Relaxed crystal structures

RbAg2In9 (I41/amd), relaxed in r2SCAN:
{"group": "I4_1/amd", "origin": 2, "cell": {"a": 12.325, "c": 8.297}, "sites": [["Rb", "4a", 0, 0.75, 0.125], ["Ag", "8d", 0, 0, 0.5], ["In", "4b", 0, 0.25, 0.375], ["In", "32i", 0.1224, 0.0534, 0.1789]]}

DyAuIn2 (I4/mmm), relaxed in r2SCAN:
{"group": "I4/mmm", "cell": {"a": 4.7, "c": 16.511}, "sites": [["Dy", "4e", 0, 0, 0.1346], ["Au", "4d", 0, 0.5, 0.25], ["In", "4c", 0, 0.5, 0], ["In", "4e", 0, 0, 0.3563]]}

DyAuIn2 (Cmcm), relaxed in r2SCAN:
{"group": "Cmcm", "cell": {"a": 4.548, "b": 10.835, "c": 7.382}, "sites": [["Dy", "4c", 0, 0.4216, 0.25], ["Au", "4c", 0, 0.7084, 0.25], ["In", "8f", 0, 0.1293, 0.0475]]}

Ba2AuIn5 (Cmcm), relaxed in r2SCAN:
{"group": "Cmcm", "cell": {"a": 4.986, "b": 18.821, "c": 10.268}, "sites": [["Ba", "4a", 0, 0, 0], ["Ba", "4c", 0, 0.2001, 0.25], ["Au", "4c", 0, 0.5597, 0.25], ["In", "4c", 0, 0.4133, 0.25], ["In", "8f", 0, 0.1883, 0.6056], ["In", "8f", 0, 0.3546, 0.5274]]}

Ba2AuIn5 (Amm2), relaxed in r2SCAN:
{"group": "Amm2", "cell": {"a": 7.979, "b": 4.691, "c": 12.862}, "sites": [["Ba", "2a", 0, 0, 0.43], ["Ba", "2b", 0.5, 0, 0.5469], ["Au", "2a", 0, 0, 0.7018], ["In", "2b", 0.5, 0, 0.2668], ["In", "4c", 0.186, 0, 0.1382], ["In", "4c", 0.2917, 0, 0.8333]]}

K2CdIn7 (P-4m2), relaxed in r2SCAN:
{"group": "P-4m2", "cell": {"a": 4.798, "c": 12.821}, "sites": [["K", "2g", 0, 0.5, 0.2484], ["Cd", "1a", 0, 0, 0], ["In", "1b", 0.5, 0.5, 0], ["In", "1c", 0.5, 0.5, 0.5], ["In", "1d", 0, 0, 0.5], ["In", "2g", 0, 0.5, 0.6402], ["In", "2g", 0, 0.5, 0.864]]}

CaAgIn4 (Cmcm), relaxed in r2SCAN:
{"group": "Cmcm", "cell": {"a": 4.58, "b": 17, "c": 7.633}, "sites": [["Ca", "4c", 0, 0.3732, 0.25], ["Ag", "4c", 0, 0.7271, 0.25], ["In", "4a", 0, 0, 0], ["In", "4c", 0, 0.5615, 0.25], ["In", "8f", 0, 0.1776, 0.0499]]}

CaHgIn2 (I4/mmm), relaxed in r2SCAN:
{"group": "I4/mmm", "cell": {"a": 4.79, "c": 17.593}, "sites": [["Ca", "4e", 0, 0, 0.1308], ["Hg", "4d", 0, 0.5, 0.25], ["In", "4c", 0, 0.5, 0], ["In", "4e", 0, 0, 0.3669]]}

CaAgIn4 (Cmcm), relaxed in PBEsol:
{"group": "Cmcm", "cell": {"a": 4.538, "b": 16.895, "c": 7.547}, "sites": [["Ca", "4c", 0, 0.3729, 0.25], ["Ag", "4c", 0, 0.7266, 0.25], ["In", "4a", 0, 0, 0], ["In", "4c", 0, 0.5613, 0.25], ["In", "8f", 0, 0.1776, 0.0489]]}
